Computed properties of Cd3Sc3As3Se2S (Cm)

This crystal was built from CdInAsS (R3m; itself a constructed crystal) by replacing In by Sc, then replacing 66.7% of the S by Se in an ordered pattern.

Method
The geometry is from r2SCAN (our DFT code, 500 eV cutoff) under symmetry constraints. Single-point runs followed with G0W0@r2SCAN (VASP). Values from PBEsol (our DFT code) follow a separate relaxation.

Computing times, on virtual CPUs of a shared AMD EPYC server
Method | k-points | One run
r2SCAN (our DFT code) | 4×4×4 | 2.1 min on 1 CPU
PBEsol (our DFT code) | 4×4×4 | 79 s on 1 CPU
r2SCAN+D3(BJ) (our DFT code) | 4×4×4 | 75 s on 1 CPU
DD-PBE0 (VASP) | 2×3×3 | not given
HSE06 (our DFT code) | 2×3×3 | 84 s on 2 CPUs
G0W0@r2SCAN (VASP) | 2×2×2 | not given
evGW@r2SCAN (VASP) | 2×2×2 | not given
One run is the wall time to compute the 12-atom cell from scratch, at fixed geometry with those k-points, plus any analysis of its bands, orbitals and charges, which differs between methods. One run of DD-PBE0 (VASP) leaves out the run for its permittivity.

The G0W0@r2SCAN gap is rough, as its basis and k-mesh aren't fully converged. The formation energy's elemental references include the S8 molecule.

Properties
Band gap (eV): r2SCAN gives 1.95, G0W0@r2SCAN gives 2.34, PBEsol gives 1.39
Formation energy (eV/atom): r2SCAN gives −0.984, PBEsol gives −0.739
Volume per atom (Å³): r2SCAN gives 27.96, PBEsol gives 27.25
Mean static permittivity: r2SCAN gives 11.3, PBEsol gives 12.4

In r2SCAN the gap is indirect. evGW@r2SCAN tends to overestimate gaps. The self-consistent evGW@r2SCAN in the program VASP gives a band gap of 2.56 eV.

Stability
At 0 K, r2SCAN finds no imaginary vibration at the zone centre.

Structure
{"space_group": "Cm (No. 8)", "abc_angstrom": [7.445, 12.9, 7.414], "angles": [90, 109.54, 90], "sites": [["Se", "4b", 0.0447, 0.3328, 0.1331], ["S", "2a", 0.044, 0, 0.1337], ["As", "4b", 0.0398, 0.1647, 0.6171], ["As", "2a", 0.5374, 0, 0.6173], ["Cd", "4b", 0.1591, 0.1611, 0.9899], ["Cd", "2a", 0.672, 0, 0.9903], ["Sc", "4b", 0.1679, 0.3331, 0.5048], ["Sc", "2a", 0.1638, 0, 0.4902]]}